Relaxed structures: Cmce BaSiN2(010) on Pbca ZnAs(010)

1 cell of BaSiN2(010) on 1 of ZnAs(010), with [100] along [100]; the film is strained by +1.1% and −0.6% in the plane and −0.1% along its normal. The learned potential PET-MAD placed the film on the substrate, for up to three pairs of terminations. DFT then relaxed up to 6 Å on each side of the interface, with the rest of the substrate held and the rest of the film rigid, and the same atoms of each slab alone.

The strained slab of Cmce BaSiN2(010) alone (16 Ba, 32 N and 16 Si atoms), relaxed in r2SCAN+rVV10:
64
Lattice="5.6609 0 0 0 7.5307 0 0 0 34.56" pbc="T T F"
Ba 4.7 3.594 6.99
Ba 1.87 6.601 6.992
N 1.868 3.869 7.606
N 4.699 6.326 7.606
N 0.454 1.331 7.708
N 3.285 1.333 7.709
Si 4.7 0.474 8.172
Si 1.869 2.191 8.172
Si 1.868 4.283 9.335
Si 4.698 5.912 9.335
N 4.699 0.045 9.909
N 1.868 2.619 9.91
N 0.452 5.097 9.879
N 3.283 5.098 9.879
Ba 4.697 2.694 10.64
Ba 1.868 7.5 10.642
Ba 1.864 3.73 12.571
Ba 4.698 6.459 12.571
N 0.451 1.328 13.342
N 3.282 1.328 13.343
N 4.697 3.819 13.283
N 1.865 6.368 13.287
Si 1.866 0.507 13.882
Si 4.697 2.15 13.879
Si 4.696 4.272 15.003
Si 1.865 5.915 15.004
N 0.447 5.097 15.543
N 3.279 5.09 15.539
N 1.868 0.055 15.601
N 4.696 2.602 15.598
Ba 1.868 2.69 16.315
Ba 4.693 7.497 16.311
Ba 4.695 3.73 18.253
Ba 1.867 6.459 18.252
N 0.452 1.328 19.024
N 3.281 1.328 19.023
N 1.867 3.819 18.964
N 4.696 6.368 18.968
Si 4.697 0.507 19.563
Si 1.866 2.15 19.56
Si 1.866 4.272 20.684
Si 4.695 5.915 20.686
N 0.449 5.09 21.221
N 3.278 5.097 21.225
N 4.698 0.055 21.282
N 1.866 2.602 21.279
Ba 4.698 2.69 21.996
Ba 1.863 7.497 21.992
Ba 1.866 3.747 23.931
Ba 4.697 6.457 23.933
N 0.45 1.337 24.668
N 3.282 1.335 24.669
N 4.696 3.815 24.654
N 1.863 6.391 24.657
Si 1.866 0.53 25.227
Si 4.696 2.143 25.225
Si 4.695 4.238 26.39
Si 1.863 5.964 26.391
N 0.448 5.102 26.864
N 3.277 5.098 26.858
N 1.862 0.119 26.955
N 4.694 2.554 26.954
Ba 1.868 2.851 27.656
Ba 4.695 7.354 27.65
